Relaxed structures from a DFT study of the aqueous cleavage of the Ge-Si bond of Ge(SiH3)3-SiH3 (a cluster model of SiGe) by F⁻; 3 further explicit waters

They can include metastable forms and fragments. Learned potentials proposed many of the starting structures.

The reactants' complex (1 F, 1 Ge, 18 H, 3 O and 4 Si atoms, charge -1, singlet), relaxed in B3LYP-D4 in a continuum of water:
27
pbc="F F F"
Si 1.379 -0.152 -1.978
Ge -0.804 0.265 -1.099
Si -2.218 0.773 -2.962
Si -0.883 2.141 0.38
Si -1.7 -1.679 -0.031
F 1.813 -0.665 2.182
O -0.079 -0.303 3.906
O 1.865 -3.011 1.099
O 2.675 1.504 1.06
H 1.243 -1 -3.193
H 2.25 -0.865 -1.011
H 2.03 1.124 -2.37
H -1.715 1.964 -3.697
H -3.602 1.059 -2.499
H -2.267 -0.373 -3.909
H -0.055 3.256 -0.148
H -0.41 1.791 1.742
H -2.289 2.614 0.484
H -1.358 -2.898 -0.81
H -1.175 -1.825 1.348
H -3.182 -1.569 0.038
H 0.643 -0.434 3.228
H -0.679 0.34 3.5
H 2.022 -2.867 0.155
H 1.846 -2.094 1.495
H 2.321 2.229 1.594
H 2.329 0.675 1.495

The products' complex (1 F, 1 Ge, 18 H, 3 O and 4 Si atoms, charge -1, singlet), relaxed in B3LYP-D4 in a continuum of water:
27
pbc="F F F"
Si -1.709 -1.547 -0.506
Ge -0.731 0.516 0.187
Si 1.495 0.373 1.035
Si -2.169 2.042 1.311
Si 2.127 -1.571 -2.533
F -1.098 -0.507 2.296
O -0.516 1.492 -1.461
O 0.706 3.829 -0.864
O -0.335 -2.825 3.063
H -0.963 -2.705 0.051
H -1.707 -1.677 -1.991
H -3.12 -1.634 -0.044
H 2.49 0.8 0.01
H 1.66 1.261 2.217
H 1.835 -1.014 1.44
H -2.506 3.216 0.456
H -1.522 2.557 2.545
H -3.446 1.381 1.685
H 1.479 -1.979 -1.264
H 1.935 -2.632 -3.552
H 1.505 -0.31 -3.011
H 3.576 -1.351 -2.304
H 0.03 1.004 -2.096
H 1.591 3.585 -0.557
H 0.28 2.966 -1.114
H -0.629 -1.918 2.744
H -0.259 -3.352 2.255

An intermediate (1 F, 1 Ge, 18 H, 3 O and 4 Si atoms, charge -1, singlet), relaxed in B3LYP-D4 in a continuum of water:
27
pbc="F F F"
Si 0.861 1.705 0.974
Ge 1.26 -0.34 -0.221
Si -0.422 -1.559 -1.419
Si 2.95 -1.715 0.791
Si -1.097 -1.189 2.318
F 2.209 0.375 -1.698
O 0.496 2.315 -2.74
O -3.041 1.011 0.654
O -2.048 1.594 -1.85
H 0.904 1.448 2.434
H -0.419 2.355 0.615
H 1.978 2.621 0.62
H -0.436 -1.119 -2.837
H -1.766 -1.387 -0.824
H -0.056 -2.999 -1.371
H 3.187 -1.277 2.19
H 2.515 -3.134 0.792
H 4.224 -1.601 0.031
H -0.403 -1.288 3.675
H -1.472 -2.665 2.196
H 0.219 -1.35 1.51
H -0.366 2.006 -2.382
H 1.142 1.636 -2.465
H -3.089 1.83 1.172
H -2.477 0.401 1.212
H -2.364 1.365 -0.941
H -2.49 0.962 -2.436

A reactant or product on its own (1 Ge, 12 H and 4 Si atoms, singlet), relaxed in B3LYP-D4 in a continuum of water:
17
pbc="F F F"
Si 1.268 1.819 0.888
Ge 0.002 -0.004 -0.002
Si 0.537 -2.006 1.189
Si -2.33 0.462 0.237
Si 0.527 -0.278 -2.317
H 2.724 1.554 0.752
H 0.945 3.075 0.163
H 0.954 2.01 2.329
H 1.985 -2.316 1.057
H 0.217 -1.847 2.632
H -0.244 -3.152 0.654
H -2.687 1.705 -0.496
H -3.142 -0.658 -0.306
H -2.676 0.644 1.672
H -0.24 -1.415 -2.892
H 1.978 -0.551 -2.487
H 0.184 0.956 -3.072
